Relaxed structures: R-3m Ba3Nb2O8(01-15) on P63/mmc MoSe2(0001)

1 cell of Ba3Nb2O8(01-15) on 7 of MoSe2(0001), with [2-1-10] along [1-100]; the film is strained by +3.3% and −4.5% in the plane and +0.0% along its normal. The learned potential PET-MAD placed the film on the substrate, for up to three pairs of terminations. DFT then relaxed up to 6 Å on each side of the interface, with the rest of the substrate held and the rest of the film rigid, and the same atoms of each slab alone.

The interface (18 Ba, 28 Mo, 12 Nb, 48 O and 56 Se atoms), relaxed in r2SCAN+rVV10:
162
Lattice="0 5.733 0 -11.5849 -2.8665 0 0 0 57.6" pbc="T T F"
Se -9.925 -1.911 6.627
Se -11.58 0.955 6.627
Se -8.27 0.955 6.627
Se -4.96 0.955 6.627
Se -1.65 0.955 6.627
Se -6.615 3.822 6.627
Se -3.305 3.822 6.627
Mo -11.582 -0.956 8.282
Mo -8.272 -0.956 8.282
Mo -4.962 -0.956 8.282
Mo -9.927 1.91 8.282
Mo -6.617 1.91 8.282
Mo -3.307 1.91 8.282
Mo -1.652 4.777 8.282
Se -9.928 -1.912 9.931
Se -11.583 0.954 9.931
Se -8.273 0.954 9.931
Se -4.963 0.954 9.931
Se -1.653 0.954 9.931
Se -6.617 3.821 9.931
Se -3.308 3.821 9.931
Se -8.275 -0.956 13.216
Se -4.965 -0.956 13.216
Se -9.93 1.911 13.216
Se -6.62 1.911 13.216
Se -3.31 1.911 13.216
Se 0 1.911 13.216
Se -1.655 4.777 13.216
Mo -9.93 -1.911 14.875
Mo -8.275 0.955 14.875
Mo -4.965 0.956 14.875
Mo -1.655 0.956 14.875
Mo -6.62 3.822 14.875
Mo -3.31 3.822 14.875
Mo 0 3.822 14.875
Se -8.275 -0.956 16.534
Se -4.965 -0.956 16.534
Se -9.93 1.911 16.534
Se -6.62 1.911 16.534
Se -3.31 1.911 16.534
Se 0 1.911 16.534
Se -1.655 4.777 16.534
Se -9.93 -1.911 19.779
Se -8.275 0.955 19.779
Se -4.965 0.956 19.779
Se -1.655 0.956 19.779
Se -6.62 3.822 19.779
Se -3.31 3.822 19.779
Se 0 3.822 19.779
Mo -8.275 -0.956 21.438
Mo -4.965 -0.956 21.438
Mo -9.93 1.911 21.438
Mo -6.62 1.911 21.438
Mo -3.31 1.911 21.438
Mo 0 1.911 21.438
Mo -1.655 4.777 21.438
Se -9.93 -1.911 23.097
Se -8.275 0.955 23.097
Se -4.965 0.956 23.097
Se -1.655 0.956 23.097
Se -6.62 3.822 23.097
Se -3.31 3.822 23.097
Se 0 3.822 23.097
Se -11.568 -0.945 26.322
Se -8.265 -0.945 26.334
Se -4.953 -0.945 26.332
Se -9.916 1.915 26.345
Se -6.615 1.915 26.342
Se -3.305 1.92 26.322
Se -1.638 4.781 26.319
Mo -9.923 -1.897 27.99
Mo -11.581 0.957 27.991
Mo -8.264 0.955 28.004
Mo -4.949 0.966 27.989
Mo -1.642 0.966 27.968
Mo -6.61 3.832 27.987
Mo -3.291 3.829 27.98
Se -8.263 -0.962 29.64
Se -4.945 -0.95 29.638
Se -6.605 1.922 29.649
Se -3.286 1.917 29.641
Se -0.002 1.91 29.646
Se -1.645 4.803 29.625
Se -9.928 1.924 29.651
O -9.868 -0.497 32.152
O -1.673 3.38 32.2
O -1.419 0.36 32.605
O -6.783 -0.633 32.744
Ba -3.843 -0.918 33.143
Ba -11.001 1.702 33.218
Nb -8.547 -0.897 33.336
Nb -1.898 1.968 33.313
Ba -6.379 1.975 33.354
O -3.758 1.884 33.591
O -8.718 3.081 33.953
O -8.972 0.276 34.694
O -1.018 2.454 34.885
O -5.574 3.61 35.242
O -2.715 -0.646 35.385
O -5.922 0.833 35.627
O -11.155 2.168 35.923
Nb -6.004 -0.811 36.467
Ba -10.676 -0.847 36.569
Ba -8.331 2.018 36.616
Ba -3.624 2.028 36.555
Nb -1.319 4.895 36.589
O -7.742 -1.024 37.086
O -1.542 0.618 37.689
O -1.539 3.419 37.687
O -4.802 -0.871 37.865
O -6.629 2.039 38.542
O -9.907 -2.261 38.723
O -9.882 0.539 38.715
O -3.636 2.008 39.321
Nb -10.187 2.001 39.789
Ba -3.136 4.88 39.83
Ba -7.793 -0.862 39.853
Nb -5.398 2.019 39.919
Ba -0.863 2.008 39.877
O -0.364 4.862 40.387
O -5.691 0.553 40.988
O -5.694 3.485 40.989
O -8.955 1.996 41.165
O -10.782 -0.828 41.842
O -2.45 0.539 42.015
O -2.475 3.472 42.023
O -7.788 -0.859 42.621
Ba -7.288 2.014 43.13
Nb -2.755 2.001 43.089
Ba -5.016 -0.859 43.178
Nb -9.55 -0.848 43.22
Ba -0.36 4.871 43.153
O -4.516 1.996 43.687
O -9.844 -2.314 44.288
O -9.847 0.618 44.29
O -1.523 1.996 44.465
O -3.349 -0.828 45.142
O -6.628 0.606 45.324
O -6.603 3.406 45.315
O -0.4 5.052 45.903
Ba -11.397 -0.859 46.4
Nb -6.834 -0.874 46.426
Ba -4.532 1.981 46.446
Ba -9.069 1.995 46.462
Nb -2.137 4.835 46.527
O -8.576 -1.02 47.114
O -2.226 3.179 47.345
O -5.409 -1.05 47.598
O -2.569 0.415 47.75
O -7.159 1.542 48.144
O -10.803 0.886 48.352
O -11.006 -1.932 49.176
O -4.392 2.144 49.41
Ba -1.776 2.058 49.601
Nb -11.244 2.033 49.742
Nb -6.256 2.047 49.702
Ba -4.344 -0.792 49.855
Ba -8.738 -0.528 49.865
O -1.464 4.683 50.277
O -6.727 3.67 50.377
O -6.431 0.643 50.83
O -10.018 1.534 50.971

The strained slab of R-3m Ba3Nb2O8(01-15) alone (18 Ba, 12 Nb and 48 O atoms), relaxed in r2SCAN+rVV10:
78
Lattice="0 5.733 0 -11.5849 -2.8665 0 0 0 32" pbc="T T F"
O -9.723 -0.384 6.545
O -1.718 3.405 6.67
O -1.412 0.389 7.146
O -6.7 -0.631 7.242
Ba -3.818 -0.888 7.664
Ba -10.996 1.702 7.658
Nb -8.497 -0.856 7.78
Nb -1.904 2.012 7.806
Ba -6.387 1.989 7.902
O -3.767 1.903 8.085
O -8.735 3.114 8.361
O -8.945 0.298 9.159
O -1.016 2.54 9.369
O -5.583 3.616 9.759
O -2.739 -0.615 9.911
O -5.928 0.849 10.144
O -11.157 2.197 10.408
Ba -10.674 -0.828 11.041
Nb -6.011 -0.799 10.975
Ba -8.343 2.03 11.115
Ba -3.623 2.038 11.062
Nb -1.318 4.908 11.083
O -7.75 -1.012 11.591
O -1.541 0.632 12.187
O -1.538 3.433 12.185
O -4.802 -0.857 12.362
O -6.629 2.053 13.039
O -9.907 -2.247 13.221
O -9.882 0.553 13.212
O -3.636 2.022 13.818
Nb -10.187 2.015 14.286
Ba -3.135 4.894 14.328
Ba -7.792 -0.848 14.35
Nb -5.398 2.033 14.417
Ba -0.863 2.022 14.375
O -0.363 4.876 14.884
O -5.691 0.567 15.485
O -5.694 3.499 15.487
O -8.955 2.01 15.662
O -10.781 -0.813 16.34
O -2.45 0.553 16.513
O -2.475 3.486 16.521
O -7.788 -0.845 17.119
Ba -7.288 2.028 17.628
Nb -2.755 2.015 17.587
Nb -9.55 -0.834 17.717
Ba -5.016 -0.845 17.675
Ba -0.36 4.885 17.651
O -4.516 2.01 18.185
O -9.844 -2.3 18.786
O -9.847 0.632 18.787
O -1.523 2.01 18.963
O -3.349 -0.814 19.64
O -6.628 0.62 19.821
O -6.602 3.42 19.813
O -0.399 5.066 20.4
Nb -6.834 -0.86 20.923
Ba -11.397 -0.845 20.897
Ba -4.532 1.995 20.944
Ba -9.069 2.009 20.96
Nb -2.137 4.849 21.024
O -8.576 -1.006 21.611
O -2.225 3.193 21.842
O -5.409 -1.036 22.095
O -2.569 0.429 22.247
O -7.159 1.556 22.642
O -10.803 0.9 22.849
O -11.005 -1.917 23.674
O -4.392 2.158 23.907
Ba -1.776 2.073 24.098
Nb -11.244 2.047 24.24
Nb -6.256 2.061 24.199
Ba -4.344 -0.778 24.352
Ba -8.738 -0.514 24.363
O -1.463 4.697 24.775
O -6.727 3.684 24.875
O -6.431 0.657 25.328
O -10.018 1.548 25.469
